Relaxed structures from a DFT study of the I2 stacking fault on (0001) in a random wurtzite Al0.667In0.333N alloy

They can include metastable forms and reference structures, such as a clean host or a free molecule. Learned potentials proposed many of the starting structures, and made any amorphous part.

The alloy (Al48In24N72), relaxed in r2SCAN:
144
Lattice="9.7435 -5.6254 0 0 11.2508 0 -1.6239 -0.9376 15.7274" pbc="T T T"
In 4.937 2.657 0.203
Al 8.228 2.711 0.205
In 6.592 5.673 0.219
Al 4.902 -2.702 0.335
Al 1.668 8.43 0.321
Al -0.007 11.187 0.28
Al 8.064 -2.751 0.354
Al 3.248 -0.107 0.439
Al 6.53 -0.013 0.382
In 1.458 2.732 0.36
Al -0.022 5.693 0.412
In 3.281 5.741 0.387
N 0.086 0.054 2.145
N 8.15 2.594 2.116
N 1.816 8.306 2.214
N 4.916 -2.769 2.286
N 8.067 -2.594 2.267
N 6.477 -0.014 2.312
N 4.838 2.564 2.312
N 0.026 5.652 2.34
N 6.346 5.73 2.322
N 3.251 -0.079 2.411
N 1.374 2.722 2.532
N 3.268 5.811 2.555
Al 3.294 -1.978 2.936
Al 6.466 -1.827 2.948
Al 1.585 0.861 2.94
Al 8.107 0.859 2.898
In 6.501 3.707 2.93
In 0.078 9.319 2.903
In 8.143 -4.593 3.002
Al 4.9 0.839 2.976
In 3.218 3.718 2.977
Al -0.117 3.836 2.989
Al 1.592 6.593 2.986
Al 4.899 6.687 3.01
N 1.421 0.771 4.809
N 8.088 0.82 4.795
N 3.263 -2.147 4.854
N 6.455 -1.866 4.902
N 5.065 0.996 4.888
N -0.252 3.869 4.914
N 1.418 6.664 4.882
N 5.083 6.693 4.907
N 6.408 3.887 5.041
N 0.12 9.44 5.039
N 8.118 -4.668 5.143
N 3.387 3.656 5.098
In 3.268 -0.068 5.446
Al 6.563 -0.039 5.502
In 1.498 2.774 5.491
Al -0.088 5.682 5.513
In 3.266 5.739 5.536
Al 4.915 -2.806 5.564
Al 8.016 -2.797 5.601
Al -0.066 -0.033 5.627
Al 4.969 2.803 5.592
Al 6.501 5.673 5.636
Al 1.616 8.435 5.598
In 8.111 2.777 5.652
N 6.74 -0.091 7.418
N 0.004 5.863 7.426
N 7.951 -2.923 7.523
N 4.885 -2.784 7.521
N 3.277 -0.157 7.548
N -0.202 -0.118 7.518
N 5.098 2.858 7.462
N 1.587 2.781 7.592
N 6.437 5.608 7.552
N 1.596 8.502 7.552
N 3.244 5.895 7.684
N 8.101 2.805 7.787
Al 8.023 -4.76 8.133
Al 3.254 -1.915 8.128
Al 6.492 -1.859 8.105
Al 1.582 6.676 8.141
In 4.99 0.885 8.22
Al 8.159 0.958 8.203
In 3.33 3.797 8.166
Al 6.522 3.788 8.24
In -0.088 3.861 8.214
Al 4.923 6.626 8.165
Al -0.058 9.37 8.214
In 1.56 0.813 8.308
N 8.077 -4.867 10.049
N 3.242 -1.66 9.998
N 6.543 -1.633 9.999
N 1.474 6.536 10.019
N 5.043 6.502 10.048
N 8.136 0.954 10.134
N -0.187 9.463 10.128
N 6.441 3.721 10.179
N 3.308 3.528 10.293
N 4.918 0.947 10.371
N 0.179 3.872 10.368
N 1.585 0.899 10.472
Al 8.049 2.809 10.731
In 8.123 -2.859 10.768
In 4.892 -2.747 10.78
Al -0.116 -0.022 10.808
Al 6.566 0.08 10.8
Al 6.496 5.548 10.783
In 3.239 5.606 10.801
Al -0.008 5.722 10.821
In 1.595 8.516 10.792
Al 3.308 0.02 10.862
Al 1.685 2.797 10.868
Al 4.913 2.773 10.887
N -0.26 0.038 12.684
N 6.606 0.137 12.699
N 7.959 2.743 12.655
N 1.798 2.896 12.731
N 0.06 5.915 12.733
N 3.471 -0.127 12.762
N 4.891 2.794 12.812
N 6.388 5.571 12.753
N 8.089 -3.002 12.882
N 4.744 -2.898 12.896
N 1.801 8.442 12.911
N 3.252 5.637 12.966
In 1.614 0.862 13.317
Al 4.984 0.924 13.342
Al 7.951 -4.779 13.429
Al 8.154 1.001 13.384
Al 6.477 3.702 13.354
In 0.029 3.846 13.395
Al 3.317 3.76 13.371
Al 3.305 -1.869 13.531
In 6.47 -1.823 13.531
Al 1.7 6.645 13.469
Al 4.844 6.566 13.455
In -0.058 9.328 13.473
N 3.25 3.712 15.238
N 7.83 -4.838 15.349
N 5.115 0.773 15.262
N 6.676 3.587 15.288
N 4.858 -4.454 15.362
N -1.526 6.548 15.358
N 1.68 6.804 15.365
N 3.281 -1.81 15.482
N 1.527 0.676 15.459
N -0.145 3.842 15.53
N -0.001 9.342 15.621
N 6.523 -1.836 15.657

The alloy (Al48In24N72), relaxed in r2SCAN:
144
Lattice="9.7435 -5.6254 0 0 11.2508 0 0 1.8751 15.7303" pbc="T T T"
In 6.566 5.474 0.192
In 8.216 -2.757 0.266
In 4.865 -2.707 0.328
Al 1.619 2.739 0.298
Al 8.172 2.78 0.279
Al 0.087 11.145 0.293
Al 3.304 0.015 0.367
Al 6.491 0.147 0.382
Al 9.703 0.12 0.371
Al 4.882 2.731 0.371
In 3.155 5.551 0.365
Al 1.6 8.446 0.366
N 3.448 -0.109 2.249
N 1.716 2.85 2.165
N 8.115 2.788 2.242
N 0.004 11.035 2.183
N 6.519 0.072 2.319
N 9.702 0.265 2.278
N 6.457 5.382 2.293
N 1.651 8.431 2.304
N 7.967 -2.698 2.363
N 4.882 2.753 2.366
N 3.024 5.539 2.53
N 4.88 8.628 2.506
In 1.693 0.875 2.928
Al 8.088 0.997 2.945
Al 3.22 3.672 2.932
Al 6.537 3.651 2.938
Al 9.731 3.654 2.885
Al 6.506 -1.736 3.008
Al 4.912 0.863 2.955
In 0.032 3.869 2.987
In 4.858 6.548 2.981
In 8.106 6.53 2.955
Al 1.524 6.646 2.997
Al 3.212 9.407 2.966
N 3.053 3.582 4.802
N 9.716 3.618 4.786
N 6.693 -1.741 4.909
N 4.886 0.682 4.868
N 8.078 0.95 4.902
N 6.701 3.811 4.861
N 1.382 6.678 4.918
N 3.041 9.474 4.869
N 1.742 0.999 5.057
N -0.001 3.778 5.135
N 5.019 6.475 5.096
N 8.033 6.702 5.059
In 4.904 2.758 5.45
Al 8.189 2.772 5.501
In 3.133 5.585 5.483
Al 1.54 8.491 5.513
In 4.884 8.555 5.549
Al 8.122 -2.758 5.633
Al 3.241 -0.002 5.602
Al 6.537 0.012 5.567
Al 9.642 0.019 5.601
Al 1.559 2.782 5.622
Al 6.597 5.615 5.592
In 9.734 5.577 5.65
N 8.361 2.722 7.416
N 1.626 8.675 7.426
N 9.571 -0.109 7.526
N 6.509 0.026 7.532
N 1.425 2.694 7.511
N 4.908 2.654 7.548
N 6.721 5.666 7.46
N 8.062 -2.828 7.553
N 3.223 0.057 7.557
N 3.214 5.597 7.581
N 4.865 8.705 7.694
N 9.725 5.615 7.787
Al 9.652 -1.949 8.129
Al 4.877 0.898 8.133
Al 8.114 0.958 8.113
Al 6.547 -1.818 8.173
Al 1.569 0.93 8.208
In 6.616 3.699 8.226
In 4.956 6.605 8.169
Al 8.146 6.598 8.236
In 1.538 6.671 8.208
Al 0.035 9.394 8.206
Al 3.202 9.484 8.15
In 3.188 3.629 8.293
N 9.72 -2.064 10.044
N 4.859 1.154 10.008
N 8.157 1.194 10.015
N 3.086 9.334 10.029
N 6.666 -1.955 10.062
N 1.447 1.022 10.122
N 0.003 9.388 10.137
N 8.066 6.529 10.177
N 4.926 6.331 10.29
N 3.22 3.719 10.443
N 6.532 3.773 10.366
N 1.793 6.673 10.361
Al 9.68 5.621 10.721
Al 8.145 -2.897 10.779
In 9.736 -0.056 10.754
In 3.219 0.062 10.798
In 6.51 0.055 10.768
Al 1.547 2.792 10.796
Al 8.166 2.916 10.822
In 4.848 8.396 10.811
Al 1.592 8.518 10.822
Al 4.926 2.851 10.858
Al 3.301 5.601 10.867
Al 6.533 5.593 10.896
N 9.605 5.562 12.64
N 8.077 -2.874 12.745
N 1.457 2.846 12.669
N 8.171 3.009 12.735
N 3.396 5.709 12.727
N 1.627 8.688 12.732
N 5.093 2.711 12.753
N 6.511 5.638 12.827
N 9.665 -0.21 12.867
N 3.436 -0.051 12.926
N 6.357 -0.123 12.891
N 4.848 8.4 12.981
Al 8.132 6.521 13.343
Al 9.678 -1.992 13.419
Al 6.478 -1.942 13.387
In 3.282 3.708 13.415
Al 6.549 3.801 13.426
Al 4.91 6.528 13.42
In 1.601 6.617 13.396
Al 0.003 9.459 13.401
In 1.592 0.879 13.464
Al 4.935 0.956 13.478
In 8.058 1.018 13.473
Al 3.268 9.393 13.465
N 6.517 -1.899 15.251
N 0.163 3.56 15.345
N 4.808 6.313 15.309
N 8.371 6.414 15.258
N 4.926 1.196 15.371
N 6.522 3.813 15.408
N 0.035 9.411 15.374
N 3.087 9.433 15.355
N 1.346 6.44 15.532
N 1.721 0.913 15.61
N 8.086 1.212 15.584
N 3.256 3.726 15.587

The alloy (Al48In24N72), relaxed in r2SCAN:
144
Lattice="9.7435 -5.6254 0 0 11.2508 0 1.6239 -0.9376 15.7362" pbc="T T T"
In 8.166 2.687 0.143
Al 4.927 -2.791 0.282
Al 3.267 -0.078 0.322
In 0.047 0.073 0.26
In 4.758 2.73 0.33
In 6.486 5.729 0.328
Al 1.726 8.294 0.29
Al 8.136 -2.71 0.381
Al 6.472 -0.054 0.409
Al 1.544 2.882 0.351
Al 0.055 5.622 0.41
Al 3.251 5.649 0.374
N 5.073 -2.922 2.184
N 3.374 0.033 2.18
N 1.656 8.18 2.183
N 8.16 -2.776 2.316
N 9.749 -0.018 2.335
N 8.08 2.564 2.256
N 1.56 3.03 2.268
N 3.298 5.623 2.309
N 9.581 -5.525 2.357
N 6.485 -0.048 2.389
N 4.646 2.722 2.504
N 6.51 5.809 2.504
Al 6.54 -1.958 2.928
In 9.746 3.691 2.927
Al 1.633 6.453 2.921
In 3.328 9.302 2.919
Al 8.133 -4.567 3.019
Al 9.713 -1.831 2.963
Al 8.155 0.845 2.954
Al 4.847 0.869 2.954
In 1.66 1.02 2.986
In 6.48 3.726 2.967
Al 3.141 3.819 2.971
Al 4.847 6.599 2.955
N 6.509 -2.134 4.848
N 4.676 0.777 4.818
N 1.605 6.433 4.811
N 8.32 -4.56 4.913
N 9.703 -1.867 4.911
N 8.317 1.004 4.872
N 3.005 3.863 4.9
N 4.67 6.668 4.859
N 9.659 3.882 5.04
N 3.369 -1.813 5.051
N 1.624 0.955 5.134
N 6.645 3.66 5.084
In 6.524 -0.06 5.452
Al 9.813 -0.038 5.501
In 4.757 2.78 5.484
Al 3.172 5.677 5.511
In 6.508 5.738 5.539
Al 9.748 -5.58 5.63
Al 8.159 -2.804 5.562
Al 3.184 -0.032 5.628
Al 1.524 2.826 5.594
Al 8.221 2.805 5.594
Al 4.866 8.437 5.598
In 1.617 8.396 5.658
N 9.983 -0.085 7.417
N 3.255 5.864 7.423
N 8.13 -2.782 7.519
N 3.046 -0.12 7.518
N 1.455 2.705 7.517
N 8.345 2.857 7.465
N 4.844 -2.752 7.552
N 6.525 -0.157 7.553
N 4.843 2.783 7.579
N 9.687 5.608 7.551
N 6.492 5.895 7.679
N 1.604 8.43 7.798
Al 6.499 -1.917 8.129
Al 9.737 -1.855 8.099
Al 1.53 0.869 8.128
Al 4.834 6.673 8.142
Al 8.171 -4.624 8.162
In 8.235 0.886 8.23
In 6.578 3.801 8.17
Al 9.767 3.79 8.246
In 3.167 3.858 8.201
Al 1.662 6.58 8.207
Al 3.192 9.369 8.219
In 4.805 0.82 8.303
N 8.292 -4.747 10.044
N 6.478 -1.67 9.999
N 9.781 -1.62 9.992
N 1.592 0.772 10.043
N 4.732 6.524 10.015
N 1.634 6.572 10.145
N 3.064 9.459 10.141
N 9.68 3.727 10.195
N 6.548 3.531 10.287
N 3.438 3.868 10.345
N 8.144 0.947 10.382
N 4.822 0.908 10.463
In 1.633 2.792 10.747
Al 1.547 8.431 10.73
In 4.847 -2.76 10.803
In 8.143 -2.744 10.776
Al 3.135 -0.017 10.81
Al 9.793 0.084 10.814
In 6.498 5.6 10.819
Al 9.759 5.572 10.778
Al 3.25 5.706 10.81
Al 6.522 0.014 10.853
Al 4.932 2.802 10.878
Al 8.137 2.774 10.895
N 6.647 -0.153 12.744
N 2.993 0.034 12.692
N 9.802 0.154 12.726
N 5.053 2.908 12.744
N 9.688 5.626 12.741
N 3.323 5.889 12.71
N 1.443 8.361 12.659
N 1.606 2.698 12.848
N 8.097 2.797 12.822
N 5.058 -2.882 12.929
N 8.007 -2.898 12.891
N 6.543 5.625 12.983
Al 8.132 0.912 13.336
Al 9.688 3.747 13.29
Al 1.668 6.596 13.34
Al 1.513 0.94 13.428
In 4.837 0.886 13.361
Al 6.549 3.769 13.444
In 3.199 9.292 13.429
Al 8.138 -4.683 13.453
Al 6.548 -1.901 13.516
In 3.295 3.851 13.458
Al 4.961 6.57 13.503
In 9.709 -1.811 13.558
N 8.05 0.69 15.248
N 9.74 3.749 15.167
N 11.315 -4.449 15.348
N 6.348 3.801 15.346
N 1.856 6.408 15.268
N 8.194 -4.446 15.355
N 4.966 6.526 15.437
N 6.516 -1.879 15.455
N 4.577 0.784 15.511
N 3.276 3.785 15.615
N 3.399 9.189 15.572
N 9.768 -1.793 15.698

The alloy (Al48In24N72), relaxed in r2SCAN:
144
Lattice="9.7435 -5.6254 0 0 11.2508 0 0 -1.8751 15.7451" pbc="T T T"
In 6.574 3.677 0.183
Al 0.063 9.342 0.238
In 8.188 -4.671 0.289
Al 3.278 -1.852 0.3
Al 4.948 0.786 0.296
Al 8.15 0.86 0.295
Al 1.513 6.602 0.306
In 4.806 6.61 0.327
Al 6.49 -1.868 0.38
Al 9.723 -1.893 0.366
Al 1.698 0.926 0.358
In 3.155 3.712 0.364
N 0.021 9.396 2.101
N 3.47 -1.827 2.207
N 4.965 0.742 2.232
N 8.141 0.754 2.205
N 1.571 6.404 2.218
N 9.689 -1.953 2.3
N 6.491 -1.915 2.342
N 1.804 1.073 2.268
N 6.475 3.996 2.297
N 7.962 -4.553 2.412
N 3.059 3.844 2.517
N 4.794 6.556 2.493
Al 3.303 -0.027 2.839
Al 6.566 -0.074 2.903
Al 9.732 -0.106 2.868
In 4.858 2.775 2.925
In 8.105 2.779 2.927
In 1.723 8.422 2.91
Al 4.913 -2.847 2.966
Al 8.077 -2.775 2.988
In 0.025 0.073 2.987
Al 1.529 2.85 2.986
Al 3.152 5.659 2.997
Al 6.464 5.73 3.012
N 3.063 -0.128 4.726
N 9.724 -0.129 4.779
N 6.711 0.091 4.835
N 4.893 -3.023 4.885
N 8.079 -2.795 4.937
N 1.375 2.904 4.916
N 3.039 5.742 4.901
N 6.671 5.742 4.917
N 8.039 2.957 5.04
N 1.761 8.524 5.048
N 9.734 -5.608 5.137
N 5.024 2.719 5.053
In 4.909 -0.951 5.443
Al 8.19 -0.965 5.506
In 3.141 1.85 5.492
Al 1.537 4.735 5.519
Al 6.53 -3.739 5.577
Al 9.637 -3.741 5.612
Al 1.576 -0.946 5.604
Al 6.603 1.88 5.588
Al 8.116 4.738 5.642
In 4.867 4.789 5.561
In 0.007 7.467 5.633
Al 3.249 7.519 5.612
N 8.356 -1.017 7.416
N 1.622 4.923 7.429
N 9.575 -3.86 7.531
N 6.506 -3.727 7.532
N 4.907 -1.084 7.541
N 1.437 -1.043 7.501
N 6.718 1.926 7.46
N 3.226 1.85 7.584
N 8.063 4.671 7.557
N 3.22 7.565 7.56
N 4.861 4.952 7.7
N 9.726 1.873 7.779
Al 9.655 -5.699 8.128
Al 4.874 -2.847 8.123
Al 8.113 -2.79 8.099
In 6.613 -0.043 8.234
In 1.543 2.921 8.21
In 4.96 2.86 8.197
Al 8.147 2.853 8.242
Al 0.033 5.651 8.203
Al 3.199 5.739 8.15
Al 6.546 5.682 8.173
Al 1.569 8.44 8.205
In 3.192 -0.116 8.305
N 9.717 -5.809 10.043
N 4.853 -2.603 9.995
N 8.157 -2.561 9.992
N 3.084 5.592 10.028
N 9.741 0.014 10.134
N 6.668 5.547 10.057
N 1.439 8.529 10.122
N 8.061 2.785 10.191
N 4.931 2.594 10.319
N 6.529 0.013 10.381
N 1.807 2.93 10.36
N 3.22 -0.032 10.455
In -0.001 1.832 10.736
Al 9.674 1.87 10.725
In 6.513 -3.691 10.754
Al 1.536 -0.954 10.801
Al 8.17 -0.858 10.815
Al 8.142 4.621 10.794
In 4.851 4.674 10.823
Al 1.593 4.777 10.822
In 3.21 7.568 10.802
Al 4.921 -0.925 10.862
Al 6.533 1.833 10.91
Al 3.304 1.854 10.881
N 9.581 1.803 12.642
N 1.441 -0.892 12.674
N 8.178 -0.819 12.725
N 3.41 1.953 12.745
N 1.616 4.956 12.728
N 9.706 -3.926 12.834
N 5.079 -1.114 12.753
N 6.507 1.85 12.846
N 8.077 4.665 12.778
N 6.359 -3.881 12.858
N 3.394 7.452 12.928
N 4.845 4.695 12.993
Al 8.116 2.794 13.326
Al 9.709 -5.67 13.445
In 3.293 -0.07 13.386
Al 6.553 -0.051 13.379
Al 9.713 0.063 13.394
Al 4.92 2.821 13.395
In 1.625 2.897 13.395
Al 6.474 5.599 13.447
Al 4.923 -2.879 13.504
In 8.065 -2.812 13.516
Al 3.232 5.663 13.494
In 1.556 8.399 13.466
N 8.35 2.744 15.203
N 6.511 -5.453 15.328
N 6.534 -0.267 15.32
N 4.841 2.786 15.252
N 4.905 -2.884 15.423
N 9.692 0 15.365
N 0.236 0.083 15.37
N 3.016 5.729 15.399
N 3.339 -0.229 15.533
N 1.416 2.929 15.521
N 8.113 -2.868 15.639
N 1.658 -2.799 15.611

The alloy (Al48In24N72), relaxed in r2SCAN:
144
Lattice="9.7435 -5.6254 0 0 11.2508 0 1.6239 0.9376 15.7367" pbc="T T T"
In 8.196 -4.639 0.221
Al 4.952 0.822 0.288
Al 1.665 0.919 0.287
In 6.588 3.601 0.267
In 3.222 3.712 0.338
Al 1.509 6.609 0.337
In 4.782 6.642 0.307
Al 0.04 9.291 0.295
Al 3.198 9.364 0.31
Al 6.461 -1.853 0.381
Al 9.716 -1.841 0.359
Al 8.134 0.884 0.354
N 1.659 0.987 2.146
N 5.102 0.987 2.199
N 9.75 3.535 2.202
N 3.213 9.192 2.214
N 6.428 -1.886 2.321
N 9.599 -1.753 2.266
N 8.136 0.915 2.319
N 1.563 6.523 2.278
N 8.093 6.791 2.332
N 6.576 3.544 2.432
N 3.458 3.891 2.464
N 4.681 6.666 2.472
Al 8.095 -2.695 2.95
In 3.352 -0.028 2.9
Al 6.553 -0.048 2.911
Al 9.712 0.021 2.939
Al 4.923 2.755 2.933
In 9.735 5.577 2.917
Al 1.619 8.341 2.873
Al 8.203 2.723 2.953
In 1.613 2.905 3.018
In 6.46 5.607 2.965
Al 3.152 5.696 2.999
Al 4.808 8.477 2.961
N 6.529 -0.23 4.84
N 4.698 2.65 4.804
N 1.617 8.315 4.778
N 8.306 -2.69 4.866
N 9.718 0.003 4.902
N 8.356 2.888 4.871
N 3.006 5.737 4.928
N 4.691 8.555 4.871
N 3.386 0.074 5.043
N 9.659 5.764 5.035
N 6.643 5.535 5.09
N 1.611 2.829 5.16
In 6.555 1.834 5.454
Al 9.836 1.835 5.503
In 4.759 4.65 5.5
Al 3.181 7.561 5.514
Al 9.735 -3.702 5.634
Al 4.883 -0.922 5.595
Al 8.166 -0.931 5.55
Al 3.194 1.849 5.624
Al 1.528 4.699 5.615
Al 8.228 4.687 5.597
In 6.512 7.611 5.559
In 1.629 10.282 5.634
N 9.994 1.786 7.412
N 3.258 7.745 7.424
N 4.852 -0.872 7.549
N 8.135 -0.916 7.513
N 3.056 1.762 7.516
N 1.461 4.58 7.533
N 8.347 4.736 7.467
N 9.681 -3.766 7.552
N 6.541 1.721 7.55
N 4.849 4.661 7.594
N 6.493 7.769 7.699
N 1.607 10.311 7.779
Al 6.505 -0.04 8.123
Al 9.739 0.018 8.096
Al 1.532 2.739 8.128
Al 4.831 8.556 8.148
Al 8.173 -2.753 8.176
Al 3.194 -0.004 8.208
In 8.249 2.764 8.229
In 3.172 5.741 8.208
In 6.585 5.672 8.19
Al 9.772 5.667 8.243
Al 1.664 8.464 8.198
In 4.82 2.692 8.302
N 6.477 0.204 9.993
N 9.774 0.251 9.986
N 1.592 2.633 10.046
N 4.708 8.407 10.025
N 8.292 -2.885 10.063
N 3.06 0.087 10.125
N 1.621 8.453 10.127
N 9.686 5.601 10.19
N 6.556 5.408 10.315
N 8.152 2.825 10.376
N 3.433 5.745 10.359
N 4.844 2.783 10.459
In 1.623 4.654 10.73
Al 1.548 10.306 10.727
Al 9.764 -3.819 10.799
In 4.834 -0.869 10.802
In 8.136 -0.874 10.766
Al 3.156 1.859 10.795
Al 9.794 1.954 10.807
In 6.474 7.485 10.818
Al 3.214 7.59 10.816
Al 6.545 1.884 10.856
Al 8.159 4.646 10.905
Al 4.932 4.673 10.885
N 1.443 10.235 12.647
N 6.699 1.694 12.748
N 3.055 1.922 12.667
N 9.8 1.995 12.709
N 3.228 7.768 12.718
N 9.695 -3.775 12.793
N 1.578 4.54 12.829
N 8.135 4.66 12.837
N 5.043 4.779 12.757
N 7.97 -1.054 12.871
N 5.005 -0.982 12.928
N 6.462 7.51 12.989
Al 8.085 -2.83 13.441
In 4.913 2.744 13.359
Al 1.586 2.792 13.423
Al 8.179 2.76 13.364
Al 6.57 5.637 13.403
Al 9.73 5.594 13.353
In 3.251 5.717 13.406
Al 1.584 8.494 13.396
Al 6.524 -0.061 13.522
In 3.158 -0.047 13.456
In 9.676 0.022 13.527
Al 4.841 8.474 13.474
N 8.116 -2.62 15.315
N 8.165 2.526 15.279
N 1.855 2.944 15.329
N 9.956 5.531 15.254
N 6.551 5.612 15.27
N 11.303 2.789 15.37
N 4.61 8.528 15.361
N 6.471 -0.066 15.463
N 4.949 2.581 15.504
N 3.079 5.747 15.546
N 3.222 11.244 15.598
N 9.713 -0.023 15.653

The alloy (Al48In24N72), relaxed in r2SCAN:
144
Lattice="9.7435 -5.6254 0 0 11.2508 0 -1.6239 0.9376 15.7381" pbc="T T T"
In 8.224 -4.665 0.194
In 6.578 3.602 0.232
In 4.814 6.682 0.206
Al 6.471 -1.819 0.35
Al 4.911 0.8 0.346
Al 8.121 0.873 0.337
In 3.224 3.664 0.344
Al 1.492 6.659 0.321
Al 0.009 9.295 0.3
Al 1.699 0.911 0.355
Al 0.054 3.793 0.366
Al 3.194 9.398 0.361
N 6.334 -1.738 2.249
N -0.066 9.174 2.204
N 8.164 -4.674 2.293
N 4.895 0.896 2.319
N 8.072 0.888 2.27
N 1.826 0.996 2.252
N 0.198 3.86 2.279
N 1.427 6.68 2.257
N 4.83 6.808 2.327
N 3.193 9.377 2.304
N 6.511 3.528 2.372
N 3.312 3.552 2.493
Al 4.844 -2.681 2.95
Al 3.3 -0.045 2.913
Al 6.471 0.025 2.942
Al 8.121 2.69 2.916
Al 1.643 2.765 2.931
In 3.175 5.636 2.933
Al -0.065 5.677 2.908
Al 1.561 8.458 2.902
In 8.117 -2.693 2.985
Al 4.932 2.708 2.992
In 6.443 5.591 2.961
In 0.12 11.177 2.953
N 3.278 -0.236 4.842
N 1.415 2.662 4.797
N 8.12 2.671 4.811
N 1.449 8.532 4.826
N 5.062 -2.683 4.865
N 6.479 0.005 4.903
N 5.086 2.872 4.909
N -0.215 5.724 4.857
N 8.105 -2.789 5.138
N 0.14 0.056 5.083
N 3.388 5.546 5.062
N 6.396 5.766 5.073
In 3.27 1.829 5.454
Al 6.582 1.83 5.519
In 1.519 4.653 5.503
Al -0.053 7.542 5.499
Al 6.489 -3.693 5.636
Al 1.638 -0.945 5.596
Al 4.923 -0.927 5.551
Al 8.038 -0.924 5.593
Al -0.07 1.846 5.621
In 8.11 4.646 5.64
Al 4.961 4.685 5.606
In 3.272 7.614 5.554
N 6.742 1.784 7.424
N 0.018 7.735 7.414
N 7.965 -1.041 7.518
N 1.606 -0.885 7.549
N 4.89 -0.914 7.515
N -0.2 1.763 7.513
N 5.084 4.739 7.475
N 3.278 1.717 7.55
N 1.601 4.663 7.595
N 6.434 7.493 7.556
N 3.246 7.771 7.696
N 8.096 4.68 7.785
Al 8.028 -2.88 8.128
Al 3.254 -0.044 8.121
Al 6.497 0.016 8.098
Al 4.926 -2.75 8.179
In 4.991 2.761 8.222
Al 8.161 2.833 8.196
In -0.076 5.739 8.216
In 3.332 5.679 8.202
Al 6.519 5.667 8.241
Al 1.585 8.55 8.152
Al -0.056 11.244 8.198
In 1.562 2.692 8.302
N 8.09 -2.987 10.046
N 3.228 0.204 9.99
N 6.535 0.246 9.99
N 1.463 8.406 10.03
N 5.043 -2.883 10.068
N 8.119 2.824 10.128
N -0.187 11.34 10.115
N 6.436 5.603 10.191
N 3.307 5.413 10.324
N 4.904 2.824 10.371
N 0.186 5.747 10.364
N 1.594 2.784 10.456
In 8.124 -0.973 10.746
Al 8.048 4.682 10.718
In 1.582 -0.864 10.8
In 4.888 -0.867 10.765
Al -0.093 1.856 10.794
Al 6.545 1.953 10.807
Al 6.521 7.435 10.797
In 3.226 7.489 10.832
Al -0.033 7.593 10.819
Al 3.296 1.885 10.851
Al 4.909 4.643 10.905
Al 1.684 4.671 10.887
N 7.947 4.614 12.636
N 3.448 1.694 12.738
N -0.19 1.913 12.666
N 6.545 1.992 12.714
N -0.018 7.778 12.721
N 8.097 -1.087 12.848
N 4.882 4.655 12.839
N 1.797 4.773 12.756
N 6.461 7.481 12.788
N 1.751 -0.967 12.924
N 4.727 -1.04 12.871
N 3.219 7.52 13.011
Al 6.484 5.59 13.332
Al 8.106 -2.835 13.44
In 1.665 2.735 13.357
Al 4.917 2.747 13.374
Al 8.072 2.876 13.388
Al 3.316 5.633 13.405
In 0.024 5.731 13.411
Al 4.863 8.435 13.429
Al 3.272 -0.052 13.52
In 6.448 0.016 13.534
Al 1.585 8.5 13.481
In -0.094 11.208 13.485
N 6.7 5.517 15.217
N 4.929 -2.592 15.296
N 4.883 2.499 15.304
N 3.276 5.609 15.275
N 8.034 2.801 15.352
N -1.347 2.939 15.361
N 1.357 8.575 15.376
N 3.215 -0.065 15.456
N 1.701 2.554 15.488
N -0.115 5.786 15.549
N -0.044 11.25 15.636
N 6.52 -0.039 15.668
